Relaxed structures: Cmcm LaRh(010) on Pm-3m RuAl(110)

3 cells of LaRh(010) on 4 of RuAl(110), with [001] along [1-10]; the film is strained by +2.8% and +0.1% in the plane and −2.4% along its normal. The learned potential PET-MAD placed the film on the substrate, for up to three pairs of terminations. DFT then relaxed up to 6 Å on each side of the interface, with the rest of the substrate held and the rest of the film rigid, and the same atoms of each slab alone.

The interface (24 Al, 12 La, 12 Rh and 24 Ru atoms), relaxed in r2SCAN+rVV10:
72
Lattice="0 4.2124 0 -11.9146 0 0 0 0 34.56" pbc="T T F"
Ru -11.911 2.103 6.703
Ru -8.933 2.103 6.703
Ru -5.954 2.103 6.703
Ru -2.975 2.103 6.703
Al -10.422 4.21 6.737
Al -7.444 4.21 6.737
Al -4.465 4.21 6.737
Al -1.486 4.21 6.737
Al -10.423 2.102 8.775
Al -7.445 2.102 8.775
Al -4.466 2.102 8.775
Al -1.487 2.102 8.775
Ru -11.913 4.208 8.809
Ru -8.934 4.208 8.809
Ru -5.955 4.208 8.809
Ru -2.977 4.208 8.809
Ru -11.913 2.105 10.878
Ru -8.934 2.105 10.878
Ru -5.956 2.105 10.878
Ru -2.977 2.105 10.878
Al -10.424 4.211 10.894
Al -7.445 4.211 10.894
Al -4.467 4.211 10.894
Al -1.488 4.211 10.894
Al -10.406 2.104 12.985
Al -7.433 2.105 13.004
Al -4.479 2.105 13.004
Al -1.506 2.104 12.985
Ru -8.906 4.211 12.976
Ru -5.956 4.211 13.003
Ru -3.006 4.211 12.976
Ru 0.001 4.211 12.969
Al -10.369 4.211 15.007
Al -1.544 4.211 15.007
Ru -8.921 2.105 15.104
Ru -5.956 2.105 15.12
Ru -2.992 2.104 15.103
Ru 0.001 2.105 15.064
Al -7.434 4.211 15.146
Al -4.478 4.211 15.146
Ru 0.001 4.211 16.996
Al -10.432 2.104 17.149
Al -1.481 2.104 17.148
Al -7.451 2.105 17.188
Al -4.461 2.105 17.188
Ru -9.027 4.211 17.235
Ru -2.887 4.211 17.235
Ru -5.957 4.211 17.282
La -0.002 4.211 19.422
Rh -5.957 2.105 19.453
Rh -9.638 2.105 19.582
Rh -2.278 2.104 19.579
La -7.854 4.211 19.67
La -4.062 4.211 19.67
Rh -9.976 4.21 21.883
Rh -1.94 4.209 21.883
Rh -5.958 4.209 21.965
La 0 2.104 22.445
La -7.967 2.103 22.545
La -3.948 2.103 22.545
La -9.929 0 25.002
La -5.957 0 25.002
La -1.986 0 25.002
Rh -11.91 2.102 25.508
Rh -7.939 2.102 25.508
Rh -3.967 2.102 25.508
Rh -7.947 4.205 27.452
Rh -3.976 4.205 27.452
Rh -0.004 4.205 27.452
La -9.927 2.104 28.02
La -5.956 2.104 28.02
La -1.984 2.104 28.02

The strained slab of Cmcm LaRh(010) alone (12 La and 12 Rh atoms), relaxed in r2SCAN+rVV10:
24
Lattice="0 4.2124 0 -11.9146 0 0 0 0 21.6" pbc="T T F"
La -7.944 0.004 6.42
La -3.972 0.004 6.42
La -0.001 0.004 6.42
Rh -9.931 2.107 7.009
Rh -5.96 2.107 7.009
Rh -1.988 2.107 7.009
Rh -9.927 0.002 8.941
Rh -5.955 0.002 8.941
Rh -1.984 0.002 8.941
La -11.912 2.109 9.504
La -7.941 2.109 9.504
La -3.969 2.109 9.504
La -9.928 0.003 12.005
La -5.956 0.003 12.005
La -1.984 0.003 12.005
Rh -11.909 2.105 12.511
Rh -7.937 2.105 12.511
Rh -3.966 2.105 12.511
Rh -7.946 4.208 14.454
Rh -3.974 4.208 14.454
Rh -0.003 4.208 14.454
La -9.926 2.107 15.023
La -5.954 2.107 15.023
La -1.983 2.107 15.023
